Relaxed structures from a DFT study of a Si vacancy near the interface of SiO2 on Si0.75Ge0.25(001) strained to Si

They can include metastable forms and reference structures, such as a clean host or a free molecule. Learned potentials proposed many of the starting structures, and made any amorphous part.

A periodic cell (Ge20H6O69Si112, charge -2), relaxed in r2SCAN:
207
Lattice="10.8886 0 0 0 10.8886 0 0.5327 0.1803 30.2467" pbc="T T T"
O 8.357 2.597 0.348
Si 3.857 9.222 0.371
Si 8.985 9.026 0.558
Si 1.275 1.214 0.714
Si 7.28 7.34 0.728
Si 7.205 1.516 0.803
Si 4.32 4.139 0.756
Si 9.422 3.712 0.908
Si 10.735 7.663 1.274
Si 2.973 0.016 1.838
Si 2.668 5.426 1.794
Si 8.201 5.45 1.936
Si 5.461 8.235 1.899
O 1.116 8.49 1.883
Si 8.261 10.717 2.048
Si 5.657 2.727 2.076
Si 0.101 2.575 2.204
Si 1.694 9.43 3.129
Si 4.175 6.668 3.172
Si 9.7 6.677 3.215
Si 4.215 1.356 3.317
Si 1.616 3.99 3.325
Si 9.633 1.166 3.437
Si 6.986 4.061 3.406
Si 6.862 9.412 3.383
Si 2.933 8.073 4.612
Si 8.37 8.094 4.631
Ge 0.184 10.629 4.647
Si 2.905 2.67 4.746
Si 8.349 2.657 4.733
Ge 0.162 5.327 4.662
Ge 5.531 5.402 4.702
Ge 5.537 10.829 4.733
Ge 1.533 1.23 6.068
Ge 6.947 1.333 6.131
Si 4.218 4.024 6.146
Si 9.702 3.984 6.118
Ge 1.537 6.766 6.064
Ge 7 6.756 6.085
Si 4.194 9.419 6.1
Si 9.668 9.389 6.114
Si 0.162 2.617 7.478
Si 5.58 2.693 7.521
Si 8.34 5.346 7.476
Si 2.876 5.392 7.502
Si 0.15 8.085 7.495
Si 5.594 8.117 7.477
Si 2.872 10.772 7.498
Si 8.334 10.805 7.475
Si 4.204 1.311 8.829
Si 1.535 3.983 8.837
Si 9.677 6.722 8.84
Si 6.954 9.467 8.846
Si 9.661 1.3 8.864
Si 6.983 4.016 8.87
Si 4.225 6.775 8.865
Si 1.512 9.431 8.865
Si 2.907 2.677 10.234
Ge 11.031 5.33 10.229
Ge 5.594 5.38 10.25
Si 8.324 8.1 10.186
Ge 5.554 10.846 10.229
Si 8.333 2.681 10.259
Si 2.886 8.139 10.255
Ge 11.021 10.797 10.255
Ge 1.55 1.319 11.65
Ge 1.536 6.73 11.644
Si 9.619 9.419 11.616
Ge 6.914 1.359 11.673
Si 4.239 4.016 11.661
Si 9.677 4.011 11.678
Ge 6.989 6.782 11.667
Si 4.19 9.519 11.661
Si 11.061 2.673 13.028
Si 2.936 5.383 13.047
Si 10.96 8.057 12.986
Si 5.575 8.191 12.983
Si 8.25 10.771 12.967
Si 5.558 2.739 13.134
Si 8.352 5.387 13.072
Si 2.88 10.861 13.113
Si 9.624 1.249 14.235
Si 1.434 9.396 14.304
Si 1.573 4.021 14.39
Si 4.278 6.849 14.364
Si 6.895 9.488 14.416
Si 4.2 1.388 14.539
Si 6.988 4.101 14.486
Si 9.656 6.766 14.481
Si 10.907 10.717 15.58
Si 8.386 2.618 15.683
Si 2.816 8.127 15.703
Ge 11.11 5.387 15.799
Ge 5.784 5.713 15.844
Si 8.273 8.177 15.805
Si 3.047 2.951 15.923
Ge 5.599 10.894 15.891
O 1.067 0.835 16.343
Si 10.084 3.598 16.958
Si 4.219 4.579 17.08
Si 1.818 6.549 17.133
Si 3.971 9.597 17.084
Si 9.417 9.725 17.078
Si 7.312 1.145 17.151
Si 0.825 2 17.44
O 2.336 2.604 17.426
Ge 6.931 7.167 17.527
O 3.033 5.576 17.659
O 8.381 10.883 17.651
H 3.039 10.528 17.78
H 9.644 3.973 18.316
O 5.024 3.956 18.358
O 10.003 8.948 18.406
O 6.822 2.001 18.462
O 1.1 7.177 18.462
Si 5.337 8.578 18.631
O 0.36 1.279 18.811
Si 6.327 3.395 19.123
O 7.551 4.468 19.183
O 9.583 6.417 19.239
Si 10.63 7.668 19.183
Si 7.999 6.027 19.423
O 5.934 9.873 19.481
O 4.723 7.572 19.79
Si 10.935 1.287 20.387
O 5.847 3.115 20.628
O 9.335 1.226 20.702
O 11.02 8.176 20.672
O 4.634 0.818 21.038
O 0.675 2.631 20.999
O 7.733 6.321 21.016
Si 5.641 10.446 20.975
O 0.699 10.811 20.986
O 3.257 3.01 21.283
Si 4.544 7.713 21.399
Si 4.713 2.372 21.501
Si 10.915 9.48 21.626
O 7.037 10.96 21.585
O 1.598 5.006 21.707
O 3.023 7.315 21.775
O 4.937 9.238 21.807
Si 8.595 0.337 21.853
Si 1.796 3.39 21.876
O 9.34 9.785 21.889
O 5.5 6.71 22.213
Si 6.989 6.146 22.457
Si 2.32 6.129 22.628
O 6.919 4.599 22.937
O 5.196 2.55 23.034
O 0.767 9.208 23.023
O 8.765 1.117 23.248
O 1.572 2.876 23.39
O 3.448 5.323 23.456
O 7.668 7.008 23.645
O 1.299 6.753 23.7
Si 6.145 3.542 23.906
H 1.902 3.365 24.15
Si 0.62 8.125 24.214
O 9.968 7.812 24.478
Si 8.143 1.318 24.73
O 7.189 2.626 24.721
O 5.246 4.357 24.975
Si 3.905 5.259 25.007
Si 8.547 7.285 24.987
O 7.281 10.857 25.053
O 1.299 8.693 25.537
O 4.188 6.745 25.553
O 9.385 1.61 25.725
O 2.655 4.564 25.763
O 8.71 5.903 25.817
O 7.93 8.451 25.928
O 5.442 9.006 26.045
H 2.735 10.703 26.068
Si 6.914 9.701 26.151
O 0.632 3.13 26.566
Si 4.546 7.82 26.725
Si 2.076 9.543 26.681
Si 10.095 2.425 26.947
Si 1.928 3.959 27.09
O 9.131 3.681 27.299
Si 8.846 5.28 27.321
O 3.196 8.52 27.28
O 7.01 10.478 27.555
O 2.959 2.88 27.703
O 5.119 4.329 27.723
O 1.018 10.053 27.783
O 5.253 1.605 27.922
O 5.306 6.99 27.887
O 10.355 1.318 28.095
O 1.588 5.199 28.096
O 7.443 5.478 28.058
O 10.023 6.103 28.084
Si 4.456 2.96 28.323
Si 5.889 5.573 28.448
Si 6.127 0.416 28.651
Si 10.923 10.85 28.807
Si 11.257 5.701 29.086
O 9.725 9.854 29.265
O 5.183 10.261 29.389
O 7.168 1.139 29.63
H 7.519 7.248 29.552
O 10.803 4.351 29.83
H 2.278 2.299 29.908
O 4.381 3.149 29.917
O 5.703 5.397 30.041
O 0.822 0.325 30.162
O 0.688 6.891 30.15

A periodic cell (Ge20H6O69Si112, charge -2), relaxed in r2SCAN:
207
Lattice="10.8886 0 0 0 10.8886 0 0.5327 0.1803 30.2467" pbc="T T T"
O 2.595 8.388 0.155
O 8.358 2.697 0.288
Si 3.854 9.36 0.639
Si 4.311 4.254 0.71
Si 9.545 8.826 0.718
Si 1.32 1.249 0.784
Si 7.314 1.514 0.789
Si 7.562 7.346 0.766
Si 1.192 7.644 0.756
Si 9.457 3.793 0.886
Si 2.634 5.617 1.889
Si 5.598 8.188 1.867
Si 8.477 10.71 2.031
Si 5.675 2.779 2.058
Si 8.39 5.54 2.052
Si 2.788 10.856 2.092
Si 0.079 2.615 2.202
Si 9.859 7 3.227
Si 1.395 9.213 3.153
Si 4.207 1.4 3.318
Si 4.223 6.788 3.253
Si 6.908 9.52 3.34
Si 1.503 4.109 3.351
Si 7.034 4.124 3.39
Si 9.655 1.224 3.502
Si 2.901 8.185 4.645
Si 2.874 2.75 4.712
Ge 5.548 5.417 4.719
Ge 0.088 5.477 4.71
Si 8.32 8.115 4.651
Ge 0.184 10.659 4.705
Ge 5.551 10.894 4.731
Si 8.347 2.716 4.768
Ge 1.508 1.306 6.075
Si 4.202 4.061 6.145
Si 9.69 4.058 6.147
Ge 1.563 6.808 6.099
Ge 6.954 6.823 6.121
Si 9.614 9.44 6.133
Si 4.196 9.492 6.116
Ge 6.952 1.38 6.154
Si 0.141 2.68 7.5
Si 5.566 2.733 7.528
Si 2.877 5.427 7.529
Si 8.311 5.405 7.497
Si 11.019 8.132 7.492
Si 5.559 8.171 7.513
Si 2.866 10.856 7.5
Si 8.319 10.853 7.515
Si 4.196 1.363 8.851
Si 9.651 1.351 8.887
Si 1.524 4.026 8.86
Si 6.962 4.064 8.883
Si 4.21 6.816 8.896
Si 9.667 6.771 8.852
Si 1.49 9.493 8.856
Si 6.939 9.508 8.874
Ge 11.013 5.372 10.24
Si 8.315 8.14 10.204
Ge 5.538 10.886 10.247
Si 2.893 2.718 10.256
Si 8.312 2.724 10.274
Ge 5.581 5.421 10.273
Si 2.852 8.184 10.261
Ge 11.008 10.84 10.27
Si 9.61 9.456 11.631
Ge 1.54 1.351 11.665
Ge 6.899 1.395 11.688
Si 9.664 4.047 11.688
Si 4.226 4.053 11.681
Ge 1.514 6.769 11.655
Ge 6.985 6.815 11.682
Si 4.171 9.551 11.667
Si 11.046 2.702 13.036
Si 10.943 8.085 13
Si 5.56 8.22 12.986
Si 8.235 10.805 12.977
Si 5.542 2.766 13.15
Si 2.916 5.417 13.058
Si 8.341 5.415 13.086
Si 2.865 10.888 13.125
Si 9.613 1.274 14.245
Si 1.422 9.418 14.312
Si 1.557 4.045 14.401
Si 4.268 6.876 14.367
Si 6.881 9.514 14.421
Si 6.98 4.122 14.494
Si 9.646 6.788 14.495
Si 4.186 1.408 14.554
Si 10.896 10.736 15.586
Si 8.375 2.637 15.695
Si 2.804 8.147 15.704
Ge 11.093 5.401 15.813
Ge 5.769 5.728 15.84
Si 8.262 8.2 15.807
Si 3.025 2.964 15.939
Ge 5.584 10.91 15.902
O 1.063 0.857 16.338
Si 10.073 3.609 16.976
Si 4.206 4.593 17.079
Si 1.811 6.563 17.127
Si 3.959 9.607 17.093
Si 9.409 9.741 17.087
Si 7.301 1.156 17.154
O 2.316 2.617 17.445
Si 0.807 2.003 17.452
Ge 6.925 7.172 17.515
O 3.026 5.595 17.66
O 8.371 10.897 17.66
H 3.032 10.531 17.805
H 9.638 3.977 18.337
O 5.015 3.971 18.354
O 9.991 8.96 18.417
O 6.81 2.009 18.464
O 1.097 7.196 18.454
Si 5.33 8.567 18.622
O 11.214 1.244 18.801
Si 6.315 3.405 19.117
O 7.54 4.476 19.182
O 9.578 6.418 19.219
Si 10.624 7.67 19.175
Si 7.994 6.034 19.407
O 5.928 9.858 19.476
O 4.73 7.549 19.778
Si 10.911 1.257 20.38
O 5.83 3.116 20.618
O 9.316 1.197 20.725
O 11.025 8.15 20.669
O 4.627 0.805 21.023
O 0.654 2.614 20.96
O 7.735 6.338 21.001
Si 5.624 10.425 20.967
O 0.681 10.789 20.992
O 3.241 2.986 21.265
Si 4.541 7.689 21.386
Si 4.701 2.359 21.482
Si 10.906 9.449 21.626
O 7.019 10.923 21.59
O 1.576 4.983 21.666
O 3.018 7.286 21.748
Si 1.773 3.366 21.841
O 4.912 9.219 21.794
Si 8.577 0.281 21.856
O 9.325 9.732 21.868
O 5.501 6.694 22.208
Si 6.996 6.135 22.44
Si 2.312 6.094 22.588
O 6.952 4.576 22.894
O 5.198 2.537 23.013
O 0.749 9.174 23.027
O 8.738 1.007 23.279
O 1.533 2.851 23.349
O 3.452 5.27 23.385
O 7.67 6.991 23.637
O 1.308 6.713 23.681
Si 6.175 3.52 23.862
H 1.937 3.289 24.107
Si 0.626 8.079 24.212
O 9.98 7.756 24.499
Si 8.108 1.252 24.746
O 7.198 2.591 24.689
O 5.294 4.36 24.924
Si 3.893 5.158 24.934
Si 8.545 7.245 24.985
O 7.215 10.837 25.148
O 1.324 8.64 25.53
O 2.692 4.302 25.609
O 4.061 6.629 25.556
O 9.348 1.515 25.739
O 8.678 5.844 25.793
O 7.936 8.413 25.935
O 5.427 8.886 25.92
H 2.827 10.617 25.98
Si 6.864 9.614 26.171
O 0.707 2.835 26.5
Si 2.136 9.503 26.641
Si 4.538 7.73 26.656
Si 10.116 2.298 26.936
Si 1.988 3.713 26.956
O 9.256 3.637 27.262
Si 8.919 5.228 27.287
O 3.238 8.472 27.265
O 3.067 2.734 27.643
O 6.856 10.271 27.647
O 5.227 4.257 27.688
O 1.114 10.093 27.73
O 5.395 6.928 27.77
O 1.628 4.967 27.898
O 5.327 1.55 28.034
O 10.134 6.069 27.957
O 10.283 1.205 28.116
O 7.545 5.412 28.098
Si 4.524 2.925 28.322
Si 5.97 5.536 28.389
Si 6.101 0.304 28.76
Si 11.018 10.803 28.814
Si 0.532 5.666 28.892
O 9.992 9.697 29.395
O 5.039 10.259 29.538
O 1.203 6.916 29.639
H 7.787 7.285 29.581
O 7.218 0.967 29.705
O 4.379 3.25 29.892
O 10.894 4.495 29.865
O 5.69 5.485 29.981
O 0.967 0.422 30.081
H 2.458 2.367 30.087

A periodic cell (Ge20H6O69Si112, charge -1, net moment 1 μB), relaxed in r2SCAN:
207
Lattice="10.8886 0 0 0 10.8886 0 0.5327 0.1803 30.2467" pbc="T T T"
O 8.373 2.614 0.332
Si 9.002 9.031 0.541
Si 4.086 9.441 0.642
Si 1.24 1.234 0.69
Si 4.321 4.143 0.745
Si 7.321 7.321 0.698
Si 7.223 1.535 0.782
Si 9.439 3.724 0.895
Si 10.759 7.672 1.252
Si 2.67 5.43 1.785
O 1.152 8.518 1.831
Si 2.904 0.1 1.926
Si 8.225 5.452 1.935
Si 5.538 8.143 1.971
Si 8.27 10.726 2.026
Si 5.674 2.742 2.059
Si 0.097 2.584 2.204
Si 1.674 9.411 3.142
Si 4.16 6.632 3.201
Si 9.723 6.692 3.204
Si 4.253 1.391 3.346
Si 1.617 3.997 3.32
Si 9.633 1.167 3.432
Si 6.999 4.067 3.402
Si 6.885 9.446 3.398
Si 2.93 8.067 4.618
Si 8.375 8.087 4.629
Ge 0.175 10.629 4.649
Si 8.352 2.657 4.732
Ge 0.162 5.328 4.662
Ge 5.545 5.39 4.717
Si 2.9 2.68 4.753
Ge 5.539 10.832 4.755
Ge 1.532 1.228 6.067
Ge 6.955 1.339 6.14
Si 9.702 3.984 6.117
Ge 1.535 6.759 6.069
Ge 7.003 6.756 6.091
Si 4.19 9.416 6.106
Si 9.664 9.389 6.115
Si 4.223 4.021 6.155
Si 0.16 2.617 7.477
Si 5.581 2.689 7.529
Si 8.342 5.344 7.479
Si 2.877 5.388 7.506
Si 0.146 8.082 7.493
Si 5.594 8.115 7.48
Si 2.868 10.773 7.499
Si 8.335 10.805 7.482
Si 4.203 1.308 8.833
Si 1.534 3.98 8.839
Si 9.677 6.719 8.844
Si 6.954 9.466 8.849
Si 9.663 1.3 8.867
Si 6.982 4.017 8.874
Si 4.228 6.77 8.869
Si 1.505 9.432 8.865
Si 2.905 2.674 10.237
Ge 11.03 5.326 10.231
Si 8.322 8.096 10.188
Ge 5.553 10.843 10.231
Si 8.331 2.678 10.262
Ge 5.595 5.378 10.255
Si 2.881 8.134 10.255
Ge 11.02 10.798 10.26
Ge 1.533 6.726 11.647
Si 9.617 9.417 11.617
Ge 1.549 1.317 11.653
Ge 6.911 1.357 11.674
Si 4.237 4.013 11.663
Si 9.675 4.008 11.68
Ge 6.989 6.78 11.671
Si 4.188 9.513 11.66
Si 11.059 2.67 13.029
Si 2.934 5.38 13.049
Si 10.958 8.054 12.986
Si 5.572 8.187 12.985
Si 8.245 10.769 12.966
Si 5.556 2.735 13.135
Si 8.351 5.384 13.074
Si 2.878 10.856 13.113
Si 9.62 1.246 14.234
Si 1.432 9.391 14.304
Si 1.57 4.019 14.392
Si 4.277 6.845 14.366
Si 6.892 9.486 14.417
Si 4.199 1.383 14.54
Si 6.986 4.099 14.488
Si 9.655 6.763 14.482
Si 10.905 10.715 15.578
Si 8.384 2.615 15.682
Si 2.815 8.123 15.702
Ge 11.108 5.384 15.8
Ge 5.782 5.709 15.845
Si 8.272 8.176 15.803
Si 3.044 2.945 15.926
Ge 5.597 10.89 15.893
O 1.066 0.842 16.327
Si 10.081 3.596 16.958
Si 4.217 4.573 17.082
Si 1.816 6.546 17.134
Si 3.967 9.595 17.084
Si 9.418 9.723 17.08
Si 7.31 1.143 17.152
Si 0.819 1.995 17.438
O 2.332 2.599 17.426
Ge 6.931 7.166 17.524
O 8.379 10.88 17.647
O 3.032 5.572 17.656
H 3.031 10.527 17.771
H 9.637 3.972 18.314
O 5.024 3.953 18.357
O 10.002 8.944 18.405
O 6.822 2 18.46
O 1.1 7.176 18.46
Si 5.335 8.576 18.632
O 0.343 1.26 18.797
Si 6.327 3.393 19.124
O 7.55 4.468 19.18
O 9.583 6.414 19.236
Si 10.63 7.665 19.184
Si 8 6.024 19.419
O 5.929 9.873 19.478
O 4.727 7.565 19.787
Si 10.929 1.279 20.376
O 5.849 3.112 20.628
O 9.331 1.222 20.706
O 11.019 8.172 20.673
O 4.633 0.817 21.041
O 0.674 2.63 20.969
O 7.728 6.327 21.01
Si 5.637 10.444 20.974
O 0.697 10.808 20.98
O 3.255 3.012 21.274
Si 4.541 7.71 21.396
Si 4.71 2.372 21.498
Si 10.916 9.479 21.625
O 7.035 10.949 21.586
O 1.589 5.004 21.686
O 3.018 7.312 21.766
O 4.931 9.235 21.803
Si 8.591 0.329 21.853
Si 1.788 3.387 21.853
O 9.343 9.781 21.896
O 5.496 6.71 22.217
Si 6.987 6.148 22.451
Si 2.309 6.124 22.608
O 6.924 4.601 22.932
O 5.189 2.558 23.033
O 0.773 9.208 23.022
O 8.75 1.105 23.255
O 1.553 2.873 23.366
O 3.436 5.315 23.437
O 7.67 7.01 23.641
O 1.288 6.743 23.686
Si 6.143 3.549 23.897
H 1.901 3.353 24.123
Si 0.622 8.119 24.204
O 9.969 7.823 24.486
Si 8.129 1.321 24.73
O 7.179 2.631 24.724
O 5.249 4.375 24.967
Si 3.895 5.257 24.983
Si 8.547 7.288 24.979
O 7.263 10.868 25.084
O 4.151 6.744 25.545
O 1.313 8.67 25.533
O 9.37 1.612 25.731
O 2.659 4.547 25.75
O 8.715 5.907 25.815
O 7.922 8.448 25.929
O 5.429 8.989 26.033
Si 6.897 9.688 26.147
H 2.733 10.698 26.052
O 0.624 3.134 26.558
Si 4.528 7.809 26.712
Si 2.077 9.538 26.666
Si 10.088 2.432 26.938
Si 1.922 3.962 27.071
O 9.129 3.688 27.309
Si 8.844 5.286 27.315
O 3.199 8.532 27.299
O 6.965 10.429 27.581
O 2.943 2.884 27.712
O 5.135 4.294 27.722
O 1.02 10.055 27.772
O 5.207 1.564 27.948
O 5.279 6.971 27.88
O 10.355 1.328 28.094
O 1.589 5.212 28.072
O 7.439 5.49 28.053
O 10.013 6.109 28.096
Si 4.439 2.948 28.325
Si 5.883 5.56 28.43
Si 6.133 0.417 28.659
Si 10.921 10.853 28.784
Si 11.267 5.711 29.068
O 9.723 9.859 29.251
H 7.49 7.259 29.537
O 5.223 10.276 29.5
O 7.185 1.164 29.605
O 10.838 4.363 29.835
H 2.287 2.292 29.888
O 4.37 3.144 29.922
O 5.696 5.4 30.028
O 0.82 0.318 30.15
O 0.71 6.905 30.131

A periodic cell (Ge20H6O69Si112, charge -1, net moment 1 μB), relaxed in r2SCAN:
207
Lattice="10.8886 0 0 0 10.8886 0 0.5327 0.1803 30.2467" pbc="T T T"
O 2.607 8.353 0.146
O 8.347 2.731 0.275
Si 1.252 7.482 0.599
Si 9.499 8.879 0.643
Si 3.854 9.343 0.647
Si 4.321 4.235 0.673
Si 1.308 1.199 0.777
Si 7.312 1.531 0.758
Si 7.572 7.341 0.752
Si 9.479 3.8 0.855
Si 2.662 5.596 1.867
Si 5.612 8.189 1.86
Si 5.67 2.773 2.044
Si 8.449 5.569 2.044
Si 8.48 10.741 2.011
Si 2.724 10.785 2.115
Si 0.093 2.616 2.176
Si 4.216 6.807 3.244
Si 4.184 1.378 3.307
Si 1.51 4.109 3.334
Si 1.31 9.214 3.31
Si 6.917 9.543 3.324
Si 7.044 4.144 3.376
Si 9.865 6.987 3.379
Si 9.661 1.247 3.494
Si 2.887 2.76 4.704
Ge 5.554 5.436 4.708
Si 2.897 8.171 4.684
Si 8.318 8.19 4.698
Ge 5.55 10.901 4.726
Si 8.343 2.731 4.76
Ge 0.145 5.453 4.766
Ge 0.165 10.732 4.785
Ge 1.525 1.356 6.11
Si 4.215 4.073 6.141
Ge 6.957 6.834 6.123
Si 4.2 9.504 6.124
Ge 6.952 1.391 6.15
Si 9.68 4.06 6.161
Ge 1.586 6.808 6.154
Si 9.616 9.482 6.189
Si 0.145 2.707 7.527
Si 5.573 2.745 7.528
Si 8.317 5.423 7.505
Si 0.137 8.145 7.516
Si 5.567 8.188 7.52
Si 2.874 10.871 7.51
Si 8.306 10.883 7.547
Si 2.901 5.422 7.557
Si 4.203 1.377 8.858
Si 9.654 1.371 8.907
Si 1.531 4.041 8.885
Si 6.966 4.077 8.887
Si 4.227 6.827 8.908
Si 9.67 6.784 8.867
Si 1.5 9.51 8.869
Si 6.936 9.523 8.893
Si 8.316 8.152 10.215
Si 2.9 2.725 10.268
Si 8.316 2.743 10.286
Ge 5.592 5.432 10.285
Ge 11.018 5.389 10.256
Si 2.863 8.195 10.268
Ge 5.537 10.901 10.26
Ge 11.015 10.855 10.281
Si 9.614 9.469 11.636
Ge 1.546 1.362 11.677
Ge 6.902 1.41 11.694
Si 4.232 4.064 11.687
Si 9.669 4.06 11.701
Ge 1.523 6.784 11.663
Ge 6.993 6.826 11.694
Si 4.175 9.563 11.678
Si 11.051 2.713 13.044
Si 10.947 8.098 13.003
Si 5.566 8.231 12.992
Si 8.238 10.818 12.979
Si 2.922 5.427 13.063
Si 8.347 5.427 13.096
Si 2.868 10.897 13.135
Si 5.546 2.777 13.157
Si 9.616 1.285 14.248
Si 1.424 9.427 14.315
Si 1.564 4.054 14.406
Si 4.274 6.885 14.369
Si 6.888 9.526 14.424
Si 6.984 4.132 14.501
Si 9.653 6.799 14.5
Si 4.19 1.419 14.559
Si 10.901 10.748 15.587
Si 8.38 2.647 15.698
Si 2.807 8.154 15.7
Ge 11.099 5.41 15.816
Ge 5.773 5.738 15.842
Si 8.271 8.215 15.808
Si 3.03 2.971 15.947
Ge 5.588 10.918 15.901
O 1.071 0.882 16.314
Si 10.078 3.62 16.98
Si 4.211 4.602 17.083
Si 1.817 6.573 17.127
Si 3.956 9.619 17.083
Si 9.418 9.754 17.094
Si 7.304 1.163 17.153
Si 0.81 2.008 17.449
O 2.319 2.624 17.45
Ge 6.929 7.184 17.509
O 3.031 5.604 17.658
O 8.373 10.906 17.658
H 3.028 10.545 17.79
H 9.64 3.992 18.337
O 5.021 3.984 18.356
O 1.104 7.211 18.449
O 9.997 8.97 18.42
O 6.812 2.018 18.458
Si 5.323 8.574 18.609
O 11.208 1.221 18.778
Si 6.322 3.413 19.115
O 7.547 4.485 19.172
O 9.586 6.425 19.205
Si 10.631 7.678 19.174
Si 8.002 6.043 19.393
O 5.916 9.867 19.459
O 4.719 7.553 19.757
Si 10.91 1.252 20.362
O 5.841 3.119 20.615
O 9.317 1.194 20.714
O 11.036 8.15 20.669
O 0.655 2.62 20.912
O 4.626 0.81 21.022
O 7.735 6.358 20.981
Si 5.617 10.427 20.955
O 0.685 10.792 20.988
O 3.245 2.999 21.232
Si 4.531 7.689 21.365
Si 4.7 2.367 21.469
O 1.569 4.986 21.641
Si 10.912 9.452 21.621
O 7.017 10.915 21.57
O 3.007 7.291 21.731
Si 8.574 0.272 21.836
Si 1.771 3.368 21.801
O 4.908 9.216 21.779
O 9.328 9.727 21.856
O 5.488 6.683 22.178
Si 6.989 6.144 22.413
Si 2.304 6.095 22.565
O 6.97 4.584 22.87
O 5.187 2.559 23.002
O 0.748 9.177 23.028
O 8.719 0.989 23.267
O 1.527 2.835 23.303
O 3.449 5.272 23.358
O 7.645 7.015 23.611
O 1.306 6.709 23.669
Si 6.184 3.534 23.836
H 1.965 3.249 24.055
Si 0.618 8.071 24.199
O 9.97 7.745 24.481
Si 8.076 1.237 24.724
O 7.194 2.594 24.671
O 5.319 4.393 24.9
Si 3.893 5.143 24.9
Si 8.526 7.252 24.953
O 7.167 10.837 25.142
O 1.299 8.62 25.536
O 2.723 4.224 25.551
O 4.008 6.602 25.566
O 9.313 1.468 25.731
O 8.641 5.84 25.749
O 7.93 8.417 25.919
O 5.413 8.854 25.893
H 2.818 10.603 25.933
Si 6.839 9.601 26.152
O 0.707 2.761 26.411
Si 4.517 7.711 26.637
Si 2.133 9.498 26.613
Si 10.11 2.275 26.88
Si 1.982 3.642 26.872
O 9.276 3.631 27.205
Si 8.893 5.21 27.227
O 3.235 8.478 27.258
O 3.042 2.69 27.627
O 6.816 10.239 27.644
O 5.189 4.243 27.664
O 1.135 10.111 27.72
O 1.579 4.902 27.787
O 5.38 6.914 27.756
O 10.099 6.057 27.914
O 5.318 1.541 28.024
O 10.288 1.223 28.1
O 7.527 5.371 28.059
Si 4.497 2.907 28.297
Si 5.954 5.515 28.351
Si 6.09 0.299 28.749
Si 0.517 5.617 28.783
Si 11.014 10.814 28.774
O 9.97 9.698 29.325
O 1.262 6.869 29.469
H 7.822 7.232 29.572
O 5.024 10.29 29.573
O 7.221 0.967 29.684
O 10.911 4.501 29.833
O 4.352 3.242 29.87
O 5.699 5.464 29.952
O 0.909 0.393 30.095
H 2.508 2.256 30.068
